Relaxed structures: amorphous SiO2/HfO2 with an oxide layer of 50% Pr and 50% Ta

Each slab has the added oxide between SiO2 below and HfO2 above. Learned potentials melted, quenched and relaxed it. DFT then relaxed only its middle, for up to 12 steps.

A slab (Hf24O112Pr4Si24Ta4), relaxed in r2SCAN:
168
Lattice="10.5 0 0 0 10.5 0 0 0 30" pbc="T T F"
O 3.967 4.629 5.368
O 3.258 1.998 5.603
O 1.226 3.705 5.659
O 4.621 7.228 5.701
Si 2.859 3.557 5.963
O 6.643 5.344 6.031
Si 5.016 5.669 6.115
O 9.648 1.973 6.431
O 9.304 4.615 6.411
O 6.356 9.007 6.365
O 3.869 9.921 6.42
O 8.404 7.239 6.469
Si 10.417 3.417 6.642
Si 4.815 8.59 6.635
O 8.76 9.915 6.592
Si 3.644 0.997 6.85
Si 8.084 5.656 6.796
Si 7.81 8.662 6.997
Si 8.967 0.831 7.38
O 5.014 1.647 7.439
O 2.965 3.715 7.574
O 4.716 5.544 7.693
O 7.546 1.38 7.938
O 2.458 1.23 7.992
O 0.539 3.223 8.161
O 4.599 8.04 8.164
O 2.336 6.853 8.348
O 8.011 5.58 8.424
Si 2.073 2.758 8.527
Si 6.07 1.26 8.586
Si 3.93 6.607 8.591
O 7.625 8.585 8.63
O 9.85 0.458 8.675
O 5.637 10.237 8.954
O 10.43 6.488 9.148
O 0.984 8.976 9.24
Si 1.283 7.413 9.445
Si 9.009 5.979 9.626
Si 6.612 9.207 9.714
Si 0.288 10.318 9.825
O 5.826 2.236 9.851
O 2.431 2.957 10.068
O 4.05 6.12 10.123
O 1.248 0.954 10.348
O 5.93 8.036 10.538
O 7.421 10.131 10.755
O 1.833 7.185 10.941
O 8.748 5.767 11.126
O 9.967 9.797 11.104
Si 2.248 1.818 11.37
Si 5.422 2.44 11.402
Si 3.202 6.452 11.495
O 3.879 2.301 11.846
O 5.834 3.92 11.909
Si 5.687 7.888 12.143
O 2.606 0.355 12.276
O 6.351 1.423 12.275
O 4.146 7.5 12.328
Si 7.031 10.48 12.289
O 2.81 5.241 12.421
O 1.345 2.626 12.523
O 6.789 6.848 12.661
Si 9.755 9.619 12.678
O 6.021 9.338 12.84
O 9.454 8.051 12.876
O 8.448 0.044 13.085
Ta 8.579 6.427 13.31
Si 6.227 4.226 13.452
O 7.828 4.414 13.537
O 0.461 10.153 13.587
Si 2.071 10.444 13.716
Pr 9.913 2.995 13.754
Pr 3.143 3.654 13.869
O 10.126 5.404 13.926
O 5.303 5.295 14.185
O 5.643 2.911 14.326
O 2.702 9.062 14.333
O 2.368 1.079 14.877
O 8.164 6.92 15.009
O 9.836 1.376 15.323
O 1.18 3.977 15.327
O 4.06 6.961 15.738
O 1.148 7.071 15.83
Si 5.857 2.685 15.944
Ta 0.152 5.417 15.928
Ta 2.75 8.135 15.97
Pr 6.23 6.284 16.095
O 7.405 2.4 16.166
O 4.601 1.765 16.338
O 8.95 4.659 16.483
Ta 10.108 0.469 16.843
Hf 2.876 0.837 16.84
O 3.953 9.547 16.843
O 1.272 9.718 16.773
O 5.64 4.097 16.873
O 8.87 9.574 16.953
O 1.091 1.782 17.486
O 0.696 5.237 17.735
Hf 8.121 3.345 17.86
O 8.953 1.463 18.095
O 5.928 7.357 18.246
O 2.856 7.583 18.236
O 3.17 4.78 18.366
O 3.29 2.26 18.495
O 9.915 7.66 18.485
O 6.412 2.369 18.639
Hf 1.475 3.583 18.636
Hf 1.14 8.655 18.74
O 6.532 9.877 18.655
Hf 4.823 3.654 18.816
Hf 4.675 8.993 18.772
Hf 8.457 9.127 18.904
O 7.464 5.04 19.047
O 2.674 10.139 18.969
O 9.915 3.484 19.066
O 10.39 10.185 19.153
Pr 9.843 5.806 19.877
Hf 2.979 6.197 19.939
Hf 9.782 1.513 20.037
Hf 6.379 6.454 19.993
Hf 6.55 0.982 20.092
Hf 3.146 1.121 20.192
O 4.827 5.14 20.183
O 1.496 4.878 20.281
O 4.777 10.411 20.289
O 1.28 2.137 20.417
O 8.035 7.623 20.413
O 8.295 10.488 20.39
O 1.383 7.643 20.469
O 4.611 7.699 20.455
O 4.708 2.457 20.571
O 8.103 2.476 20.616
O 2.955 1.24 22.197
O 6.452 1.242 22.195
O 9.951 1.24 22.192
O 2.955 6.491 22.195
O 6.448 6.491 22.197
O 9.953 6.49 22.193
O 2.956 3.768 22.388
O 6.45 3.768 22.39
O 9.955 3.765 22.388
O 2.956 9.017 22.389
O 6.451 9.019 22.387
O 9.953 9.017 22.388
Hf 1.205 2.652 22.675
Hf 4.703 2.65 22.68
Hf 8.202 2.652 22.677
Hf 1.203 7.903 22.674
Hf 4.704 7.9 22.678
Hf 8.202 7.903 22.677
Hf 2.955 5.237 23.779
Hf 6.452 5.236 23.781
Hf 9.954 5.237 23.776
Hf 2.956 10.487 23.78
Hf 6.454 10.488 23.779
Hf 9.954 10.49 23.777
O 1.2 1.283 24.149
O 1.2 6.531 24.146
O 8.205 6.528 24.147
O 4.707 1.281 24.155
O 8.205 1.282 24.152
O 1.206 4.089 24.203
O 4.702 4.087 24.21
O 8.203 4.088 24.203
O 4.703 6.53 24.153
O 1.206 9.341 24.201
O 4.704 9.338 24.206
O 8.202 9.339 24.203

A slab (Hf24O112Pr4Si24Ta4), relaxed in r2SCAN:
168
Lattice="10.5 0 0 0 10.5 0 0 0 30" pbc="T T F"
O 2.502 4.258 5.288
O 5.231 5.897 5.51
O 10.445 3.09 5.707
Si 3.899 4.96 5.938
O 7.493 2.953 6.132
O 7.966 6.501 6.167
Si 1.437 3.488 6.301
O 4.702 3.563 6.265
Si 9.06 3.06 6.647
Si 6.396 6.218 6.654
O 0.376 6.528 6.68
O 3.147 6.063 6.91
O 2.119 2.193 6.965
Si 6.14 3.351 7.014
Si 9.309 6.097 7.05
O 9.16 4.525 7.291
O 5.918 7.503 7.51
O 6.425 4.864 7.591
Si 1.668 5.991 7.601
O 9.197 1.808 7.68
O 1.319 4.409 7.661
O 5.834 2.175 8.084
O 5.696 10.062 8.249
O 3.481 0.656 8.33
Si 2.323 1.757 8.518
O 9.209 6.753 8.498
Si 5.029 0.92 8.749
Si 6.169 8.598 8.669
O 7.749 8.847 8.861
O 0.892 1.212 9.039
O 1.892 6.64 9.08
Si 9.854 1.72 9.163
Si 8.795 7.825 9.632
O 2.903 2.719 9.719
O 9.91 3.165 9.855
O 5.292 8.233 9.968
O 10.095 8.725 9.965
O 9.062 0.699 10.073
O 4.989 1.235 10.328
O 3.642 5.353 10.547
Si 2.116 5.99 10.562
O 0.891 4.994 10.909
Si 9.775 10.003 10.907
Si 3.791 2.122 10.967
O 8.287 7.268 11.117
Si 10.253 3.893 11.251
Si 4.766 8.89 11.348
O 3.226 9.432 11.273
O 0.678 10.46 11.496
O 8.799 4.468 11.672
Si 4.609 4.839 11.745
O 6.186 5.175 11.652
O 4.501 3.253 11.84
O 2.187 6.994 11.847
O 8.496 9.63 11.855
O 2.882 1.309 12.008
O 5.8 9.94 11.971
Si 2.153 10.351 12.113
O 0.297 2.918 12.439
O 4.744 7.628 12.352
Si 7.523 4.877 12.54
Si 8.548 7.569 12.766
Si 3.389 7.011 12.95
O 3.906 5.428 13.135
Ta 7.21 10.185 13.244
O 10.029 7.819 13.253
O 7.964 6.144 13.438
O 7.125 3.773 13.657
O 1.946 10.072 13.668
O 7.451 8.387 13.838
O 8.919 0.25 14.039
O 6.525 1.242 14.021
Si 0.867 3.054 13.973
O 2.459 3.018 14.154
O 2.977 7.688 14.316
O 0.365 4.508 14.499
O 4.748 9.739 14.628
O 0.295 1.819 14.934
Pr 3.188 0.99 15.091
Pr 0.786 8.387 15.118
Ta 6.744 2.798 15.214
Si 9.469 0.936 15.379
O 4.916 2.496 15.544
Pr 3.891 4.703 15.529
O 5.118 6.744 15.481
O 8.28 1.923 15.932
Ta 4.346 8.433 15.858
O 2.048 6.343 16.144
O 9.809 6.654 16.088
Pr 7.42 6.887 16.065
Ta 0.535 5.215 16.269
O 9.843 10.169 16.348
O 6.42 4.397 16.361
O 2.676 9.47 16.397
O 6.114 8.88 16.588
O 2.114 3.855 16.851
O 9.914 3.82 17.002
O 4.316 5.567 18.133
O 4.172 8.234 18.112
O 4.365 0.29 18.228
O 7.734 5.685 18.222
O 8.012 8.282 18.205
O 7.787 0.303 18.288
O 0.925 0.47 18.277
O 0.788 8.369 18.275
O 4.352 3.101 18.395
O 0.737 5.422 18.438
O 7.704 3.114 18.509
Hf 2.553 9.653 18.544
Hf 6.128 9.652 18.489
Hf 9.606 9.724 18.46
Hf 6.032 4.369 18.597
Hf 2.687 4.438 18.651
Hf 9.298 4.425 18.733
Hf 4.365 1.676 19.815
Hf 7.786 1.66 19.85
Hf 0.769 7.033 19.817
Hf 4.298 7.01 19.756
Hf 7.819 7.076 19.819
Hf 0.855 1.603 19.933
O 9.578 0.576 20.034
O 6.024 5.881 20.014
O 2.628 0.574 20.121
O 6.062 0.599 20.087
O 2.587 5.943 20.059
O 9.489 5.943 20.136
O 6.051 8.42 20.15
O 2.36 3.119 20.161
O 9.744 3.095 20.2
O 2.577 8.428 20.234
O 6.009 3.145 20.323
O 9.579 8.45 20.258
O 0.806 2.015 21.937
O 4.304 2.015 21.938
O 7.806 2.018 21.937
O 0.807 7.266 21.939
O 4.305 7.266 21.941
O 7.809 7.267 21.94
O 0.812 4.543 22.134
O 4.311 4.542 22.134
O 7.811 4.544 22.131
O 0.81 9.792 22.133
O 4.309 9.791 22.134
O 7.81 9.793 22.131
Hf 2.56 3.427 22.424
Hf 6.061 3.429 22.421
Hf 9.56 3.429 22.421
Hf 2.559 8.678 22.425
Hf 6.06 8.68 22.423
Hf 9.559 8.679 22.424
Hf 0.81 0.764 23.521
Hf 4.311 0.765 23.522
Hf 7.811 0.765 23.52
Hf 0.812 6.014 23.524
Hf 4.312 6.012 23.524
Hf 7.812 6.014 23.523
O 2.557 2.057 23.896
O 6.058 2.059 23.893
O 9.557 2.059 23.893
O 2.563 4.866 23.949
O 6.063 4.867 23.947
O 9.561 4.867 23.947
O 2.557 7.307 23.899
O 6.058 7.308 23.895
O 9.56 7.308 23.897
O 2.561 10.116 23.948
O 6.062 10.117 23.947
O 9.56 10.117 23.947

A slab (Hf24O112Pr4Si24Ta4), relaxed in r2SCAN:
168
Lattice="10.5 0 0 0 10.5 0 0 0 29" pbc="T T F"
O 4.016 4.548 5.088
O 1.372 5.433 5.207
O 9.2 5.596 5.16
O 5.059 8.904 5.169
O 6.581 5.103 5.294
O 3.246 7.139 5.267
O 7.426 7.683 5.333
O 7.062 10.428 5.406
O 5.934 2.507 5.452
O 2.529 9.743 5.546
O 8.515 2.015 5.555
O 0.161 3.307 5.728
Si 2.9 5.617 5.675
Si 7.759 6.128 5.742
Si 5.436 4.038 5.759
Si 3.629 8.592 5.839
Si 6.535 8.962 5.835
O 0.315 0.647 5.858
Si 0.003 4.905 5.881
Si 7.073 1.446 5.985
Si 9.963 1.967 6.258
Si 1.467 10.311 6.631
O 2.956 5.472 7.301
O 0.84 8.974 7.349
O 5.168 4.098 7.375
O 7.894 6.068 7.353
O 10.377 5.223 7.48
O 3.792 8.636 7.475
O 6.391 8.9 7.474
O 7.075 1.338 7.604
O 2.117 0.875 7.705
O 5.305 6.587 7.834
O 9.82 1.981 7.878
Si 4.356 5.309 8.099
O 4.625 1.343 8.183
Si 5.158 8.145 8.216
Si 9.157 5.873 8.333
Si 6.103 1.504 8.83
O 9.539 7.393 8.763
Si 0.16 8.562 8.751
Si 3.177 1.392 8.943
O 10.07 9.997 9.211
Si 9.709 1.07 9.265
O 2.778 2.932 9.439
O 8.513 4.931 9.488
O 6.604 2.87 9.604
O 4.175 5.152 9.646
O 6.178 0.103 9.659
O 1.302 7.916 9.681
O 4.984 8.151 9.833
O 8.359 1.052 10.189
O 0.251 1.861 10.244
Si 2.985 4.283 10.311
O 3.479 0.672 10.413
Si 7.607 3.922 10.402
O 1.69 5.259 10.359
Si 1.559 6.832 10.847
Si 7.115 0.247 10.972
O 8.768 3.322 11.376
O 6.54 4.662 11.352
Si 4.458 7.893 11.354
O 2.938 7.361 11.466
Si 10.1 2.407 11.614
O 3.749 4.209 11.775
O 7.677 9.536 11.807
Si 4.327 0.475 11.864
O 5.928 1.036 11.903
O 0.464 6.873 12.015
O 5.2 6.652 12.126
O 4.47 9.342 12.099
Si 5.241 5.017 12.239
O 0.69 3.053 12.633
O 9.604 1.225 12.653
O 3.554 1.189 13.097
O 0.526 9.174 13.646
O 5.277 4.324 13.683
Pr 8.694 9.618 13.795
Ta 0.775 7.291 13.894
Pr 2.882 3.399 13.957
O 2.101 5.828 14.182
Ta 10.075 2.251 14.314
O 9.651 3.997 14.557
O 9.655 6.872 14.653
O 8.561 1.294 14.947
O 1.214 1.815 15.088
Pr 6.419 2.789 15.168
O 7.144 8.576 15.17
Pr 2.423 10.22 15.232
O 1.663 7.967 15.531
O 4.602 9.93 15.625
O 4.483 7.079 15.718
O 4.221 3.192 15.953
Hf 9.503 5.36 16.111
O 7.812 4.202 16.238
Hf 2.735 6.259 16.164
Ta 5.652 8.498 16.218
O 0.927 4.819 16.462
O 6.139 2.154 17.473
O 9.623 7.208 17.578
O 6.464 7.265 17.619
O 2.11 10.159 17.585
O 3.249 4.984 17.671
O 6.382 9.766 17.684
O 9.595 2.206 17.793
O 2.399 7.344 17.801
O 2.563 2.43 17.914
O 9.612 9.8 17.866
Ta 4.407 3.336 17.959
O 5.972 4.555 18.029
O 9.486 4.647 18.03
Hf 0.769 3.333 18.171
Hf 7.777 3.368 18.229
Hf 7.988 8.529 18.247
Hf 0.842 8.611 18.2
Hf 6.022 0.55 19.273
Hf 2.616 0.728 19.296
Hf 9.577 0.761 19.339
O 4.458 1.91 19.303
Hf 2.793 6.085 19.425
Hf 6.076 6.069 19.377
O 7.755 1.78 19.511
Hf 9.666 6.044 19.466
O 0.814 1.834 19.607
O 4.437 7.103 19.619
O 0.927 4.605 19.722
O 7.937 7.138 19.684
O 0.809 7.184 19.677
O 4.241 4.492 19.821
O 0.889 9.829 19.823
O 7.848 9.803 19.823
O 4.306 10.006 19.8
O 7.815 4.588 19.851
O 2.595 0.482 21.486
O 6.098 0.481 21.483
O 9.595 0.481 21.488
O 2.596 5.73 21.474
O 6.098 5.731 21.474
O 9.597 5.73 21.473
O 2.597 3.201 21.673
O 6.094 3.202 21.674
O 9.595 3.203 21.675
O 2.596 8.456 21.678
O 6.095 8.455 21.677
O 9.596 8.455 21.678
Hf 0.846 4.316 21.955
Hf 4.346 4.315 21.957
Hf 7.844 4.317 21.956
Hf 0.846 9.569 21.97
Hf 4.347 9.568 21.968
Hf 7.846 9.569 21.969
Hf 2.596 1.732 23.068
Hf 6.095 1.73 23.067
Hf 9.594 1.734 23.069
Hf 2.595 6.977 23.06
Hf 6.095 6.978 23.06
Hf 9.595 6.976 23.06
O 0.847 0.436 23.445
O 4.35 0.434 23.442
O 7.844 0.435 23.445
O 0.845 5.681 23.43
O 4.347 5.681 23.43
O 7.848 5.683 23.43
O 0.846 2.878 23.485
O 4.344 2.876 23.488
O 7.843 2.878 23.486
O 0.846 8.122 23.489
O 4.344 8.122 23.49
O 7.843 8.122 23.489

A slab (Hf24O112Pr4Si24Ta4), relaxed in r2SCAN:
168
Lattice="10.5 0 0 0 10.5 0 0 0 30" pbc="T T F"
O 6.726 3.791 5.338
O 4.233 2.712 5.408
O 1.91 1.123 5.797
O 9.252 4.657 5.834
Si 5.255 3.833 6.023
O 4.84 5.424 6.002
O 0.233 6.815 6.151
O 0.331 9.541 6.173
Si 3.357 1.663 6.324
Si 7.985 3.82 6.366
O 4.16 0.255 6.552
O 8.543 8.26 6.627
O 8.288 2.269 6.685
Si 10.364 5.351 6.79
Si 10.164 8.204 6.786
Si 1.011 0.326 6.899
O 1.026 4.237 6.932
O 6.202 9.382 7.026
O 4.175 7.852 7.158
Si 4.406 6.244 7.368
Si 4.647 9.438 7.405
O 10.489 1.35 7.604
O 2.946 2.609 7.605
O 5.408 3.419 7.62
Si 7.622 9.087 7.68
O 7.623 4.59 7.756
O 3.037 5.492 7.758
Si 8.918 1.454 7.923
Si 2.288 4.052 7.934
O 8.337 10.475 8.016
O 1.908 10.267 8.123
O 9.9 5.67 8.322
O 10.433 8.205 8.4
Si 6.268 4.406 8.609
O 5.475 5.844 8.576
O 4.267 9.809 8.946
O 7.386 8.302 9.065
O 8.599 2.178 9.32
Si 10.288 6.881 9.328
O 1.816 3.934 9.445
Si 2.824 10.398 9.451
O 6.545 3.678 10.024
O 2.92 1.353 10.188
O 1.085 6.382 10.168
O 9.169 7.116 10.471
Si 7.76 2.761 10.574
Si 7.985 8.205 10.569
O 2.333 9.401 10.637
Si 1.649 4.947 10.678
O 8.653 9.653 10.927
O 3.047 5.176 11.403
O 7.414 1.423 11.508
O 8.701 3.636 11.548
O 4.343 7.972 11.543
O 10.103 1.443 11.61
Si 3.43 1.568 11.748
O 0.696 4.108 11.667
O 6.917 7.721 11.686
Si 8.764 0.472 11.847
O 4.394 2.898 11.841
Si 3.37 9.216 11.889
O 4.284 0.136 11.966
Si 10.111 3.044 12.137
O 5.444 5.505 12.073
Si 5.505 7.122 12.286
Si 4.164 4.48 12.357
O 2.304 1.616 12.904
O 2.518 8.998 13.231
O 8.815 0.093 13.391
O 10.221 2.939 13.737
O 3.78 4.457 13.884
O 5.321 7.444 13.877
Pr 0.774 0.228 13.975
Pr 6.365 0.673 14.09
O 8.603 5.523 14.444
O 4.564 10.225 14.709
Hf 3.726 8.513 15.016
Ta 9.54 4.173 15.185
O 5.508 2.533 15.293
O 7.156 9.216 15.319
O 2.495 6.851 15.396
O 8.262 2.701 15.459
Pr 3.029 3.103 15.504
O 0.916 4.612 15.639
Pr 6.83 6.715 15.612
O 2.108 9.542 15.819
O 1.201 1.406 15.949
Ta 6.745 2.928 16.628
O 6.379 4.723 16.64
O 9.23 0.061 16.661
O 4.732 7.95 16.689
Si 2.052 0.298 16.825
Ta 1.57 6.137 16.762
O 6.504 0.837 17.018
O 9.21 4.656 16.986
O 0.153 7.375 16.961
Ta 7.574 9.722 17.023
O 3.463 1.03 17.102
O 3.075 4.537 17.342
O 7.97 7.819 17.43
O 1.182 10.329 18.169
Hf 9.869 0.928 18.34
O 8.475 2.428 18.301
O 5.593 2.795 18.265
O 2.6 6.948 18.293
O 6.022 9.416 18.472
O 0.605 2.624 18.557
Hf 4.872 0.88 18.658
O 0.434 5.655 18.669
O 5.289 6.124 18.74
Hf 9.454 7.189 18.69
Hf 4.359 7.956 18.693
Hf 9.593 4.015 18.83
Hf 4.369 4.237 18.934
O 8.556 10.179 19.135
O 3.524 9.827 19.172
O 8.335 5.501 19.317
O 3.5 2.21 19.546
O 0.341 7.959 20.146
Hf 1.778 9.504 20.116
Hf 1.718 2.715 20.227
O 2.799 4.553 20.195
Hf 1.756 6.238 20.159
Hf 6.678 6.156 20.225
O 8.111 7.776 20.204
Hf 7.012 9.499 20.262
O 5.716 0.619 20.514
O 0.663 0.814 20.548
O 5.585 4.489 20.645
O 2.896 7.827 20.56
O 5.584 7.927 20.597
O 0.222 4.204 20.676
O 1.539 2.606 22.287
O 6.789 2.608 22.286
O 1.537 6.096 22.288
O 6.788 6.098 22.288
O 1.535 9.597 22.284
O 6.785 9.602 22.282
O 4.262 2.598 22.486
O 9.51 2.6 22.48
O 4.259 6.096 22.487
O 9.509 6.099 22.484
O 4.257 9.594 22.48
O 9.508 9.6 22.474
Hf 0.123 0.85 22.766
Hf 5.371 0.846 22.768
Hf 0.126 4.349 22.77
Hf 5.376 4.348 22.774
Hf 0.122 7.849 22.767
Hf 5.371 7.846 22.77
Hf 2.787 2.596 23.874
Hf 8.037 2.598 23.87
Hf 2.786 6.093 23.875
Hf 8.037 6.099 23.873
Hf 2.784 9.592 23.871
Hf 8.036 9.598 23.866
O 1.489 0.85 24.24
O 6.74 0.852 24.239
O 1.492 4.348 24.248
O 6.743 4.351 24.249
O 1.489 7.845 24.243
O 6.741 7.853 24.241
O 3.929 0.841 24.293
O 9.181 0.846 24.291
O 3.935 4.344 24.3
O 9.185 4.347 24.294
O 3.93 7.846 24.298
O 9.182 7.852 24.292

A slab (Hf24O112Pr4Si24Ta4), relaxed in r2SCAN:
168
Lattice="10.5 0 0 0 10.5 0 0 0 30" pbc="T T F"
O 2.177 1.953 5.201
O 4.917 3.121 5.463
O 10.025 1.533 5.619
O 7.594 2.522 5.715
O 1.139 9.95 5.721
O 7.888 10.375 5.848
Si 1.027 1.058 5.979
Si 3.613 2.255 5.973
O 4.228 0.771 6.147
O 7.317 7.693 6.245
Si 8.544 1.323 6.263
Si 6.32 3.353 6.3
O 6.665 4.953 6.307
O 0.892 7.412 6.459
O 9.104 5.886 6.58
O 3.289 8.769 6.598
O 0.946 4.78 6.801
Si 1.653 8.799 6.768
Si 7.343 9.203 6.848
Si 7.544 6.204 6.887
Si 0.102 6.146 7.109
Si 4.272 9.977 7.117
O 5.803 9.532 7.239
O 3.107 3.1 7.274
O 1.308 1.248 7.584
O 6.145 2.661 7.778
Si 2.081 4.221 7.809
O 8.712 1.345 7.908
O 8.376 9.32 8.128
O 3.034 5.487 8.164
O 1.35 9.315 8.309
O 3.615 0.023 8.502
O 7.179 6.339 8.466
Si 2.012 0.276 8.696
O 10.498 6.438 8.689
Si 8.544 0.18 9.032
O 5.257 4.505 9.177
Si 6.074 3.122 9.336
O 1.473 3.766 9.254
Si 4.056 5.524 9.392
O 4.712 6.994 9.371
O 7.636 3.43 9.651
Si 6.303 6.902 9.695
O 7.152 0.287 9.897
O 6.851 8.35 9.958
O 9.624 0.46 10.207
O 1.811 0.811 10.179
Si 10.254 6.309 10.263
O 8.931 5.457 10.43
O 5.548 2.313 10.607
O 3.276 5.093 10.744
Si 1.892 4.246 10.754
Si 8.5 3.991 10.856
Si 6.813 9.596 10.941
O 10.027 7.718 11.014
O 9.773 3.027 11.087
O 6.346 6.144 11.112
O 0.882 5.505 11.177
Si 9.493 1.455 11.53
Si 1.84 1.322 11.706
O 1.982 2.951 11.709
O 5.408 9.648 11.719
O 8.021 9.312 12.011
O 8.074 1.545 12.248
O 7.577 4.275 12.217
Si 9.103 8.152 12.326
O 0.352 1.026 12.393
O 2.959 0.508 12.518
Si 7.009 5.849 12.547
Hf 6.172 2.467 12.561
O 8.284 6.827 12.824
O 4.592 3.593 12.857
Ta 4.435 9.977 13.338
O 10.212 8.67 13.354
Pr 1.55 7.134 13.475
O 5.571 0.967 13.669
O 5.929 5.918 13.713
O 3.513 8.322 13.664
O 2.455 4.686 14.089
O 6.597 3.473 14.508
Hf 4.654 4.561 14.509
O 9.887 2.971 14.582
O 0.078 5.732 14.655
O 5.726 9.129 14.783
Ta 0.865 4.059 14.957
O 3.441 0.085 15.105
O 8.289 0.855 15.197
Pr 0.09 10.337 15.163
O 1.865 2.166 15.528
O 1.352 8.301 15.531
O 4.422 2.726 15.748
Hf 8.051 3 15.659
Ta 7.313 9.821 15.658
Si 3.34 1.513 15.8
O 8.825 8.755 15.838
O 3.899 5.936 16.006
Pr 3.687 8.296 16.217
O 8.401 4.681 16.598
O 0.784 4.256 16.828
Pr 10.29 6.729 16.779
O 6.772 2.491 17.201
O 6.704 10.26 17.28
O 0.184 0.988 17.353
O 3.351 1.22 17.436
Hf 1.469 2.488 17.721
Ta 5.018 2.808 17.813
O 3.17 3.71 17.964
O 1.917 6.871 18.016
Hf 3.598 5.704 18.113
O 4.831 7.329 18.131
O 5.512 4.583 18.22
O 8.577 6.786 18.253
Hf 7.595 5.024 18.511
O 8.819 9.469 18.784
O 1.741 9.61 18.756
O 5.106 9.821 19.132
Hf 7.112 0.01 19.376
Hf 10.396 0.135 19.384
O 5.062 1.912 19.42
Hf 3.341 0.097 19.523
O 1.662 1.768 19.526
O 8.708 3.908 19.474
O 8.688 1.333 19.577
Hf 1.637 7.689 19.98
Hf 8.801 7.719 20.024
O 3.462 6.142 20.116
O 6.899 6.165 20.148
Hf 5.174 7.886 20.055
O 0.014 6.308 20.181
O 0.014 8.834 20.426
O 7.012 8.755 20.377
O 3.354 8.765 20.508
O 3.446 3.537 21.126
O 6.866 3.522 21.148
Hf 8.712 2.641 21.217
O 0.025 3.534 21.16
O 6.754 0.924 21.254
O 0.05 0.951 21.292
O 3.431 0.99 21.314
Hf 1.698 2.575 21.604
Hf 5.191 2.565 21.595
O 1.68 6.99 21.941
O 5.182 6.989 21.935
O 8.694 6.986 21.939
Hf 3.452 5.455 22.137
Hf 6.957 5.453 22.137
Hf 10.452 5.452 22.139
O 1.701 4.467 22.636
O 5.202 4.469 22.634
O 8.701 4.463 22.645
O 1.685 9.56 22.617
O 5.19 9.562 22.605
O 8.685 9.556 22.62
Hf 3.432 0.161 23.154
Hf 6.933 0.161 23.166
Hf 10.431 0.159 23.165
O 1.691 1.497 23.319
O 5.189 1.497 23.322
O 8.692 1.493 23.337
Hf 1.688 7.892 23.746
Hf 5.189 7.897 23.741
Hf 8.691 7.889 23.747
O 3.441 6.642 23.878
O 6.942 6.644 23.875
O 10.442 6.638 23.884
O 3.444 9.083 24.457
O 6.931 9.082 24.466
O 10.437 9.079 24.466
